Relaxed surfaces of NiO2 (P-3m1)

Miller indices refer to the conventional cell with roughly a = 2.8 Å, c = 4.3 Å. A slab's termination, or an adsorbate's site, needn't be the most stable one. Unless it was free, the lattice is the bulk crystal's, which may come from another functional.

A (0001) slab (4 Ni and 8 O atoms), relaxed in r2SCAN+rVV10:
12
Lattice="2.7719 0 0 -1.386 2.4005 0 0 0 28.8636" pbc="T T F"
O 1.386 0.8 6.967
Ni 0 0 7.908
O 0 1.6 8.848
O 1.386 0.8 11.327
Ni 0 0 12.267
O 0 1.6 13.206
O 1.386 0.8 15.657
Ni 0 0 16.597
O 0 1.6 17.536
O 1.386 0.8 20.015
Ni 0 0 20.955
O 0 1.6 21.897

A (0001) slab (6 Ni and 12 O atoms), relaxed in r2SCAN+rVV10 with the first 6 atoms held:
18
Lattice="2.7719 0 0 -1.386 2.4005 0 0 0 37.5328" pbc="T T F"
O 1.386 0.8 15.659
Ni 0 0 16.599
O 0 1.6 17.539
O 1.386 0.8 19.994
Ni 0 0 20.934
O 0 1.6 21.874
O 1.386 0.8 6.967
Ni 0 0 7.908
O 0 1.6 8.848
O 1.386 0.8 11.327
Ni 0 0 12.267
O 0 1.6 13.206
O 1.386 0.8 24.326
Ni 0 0 25.266
O 0 1.6 26.206
O 1.386 0.8 28.685
Ni 0 0 29.624
O 0 1.6 30.566
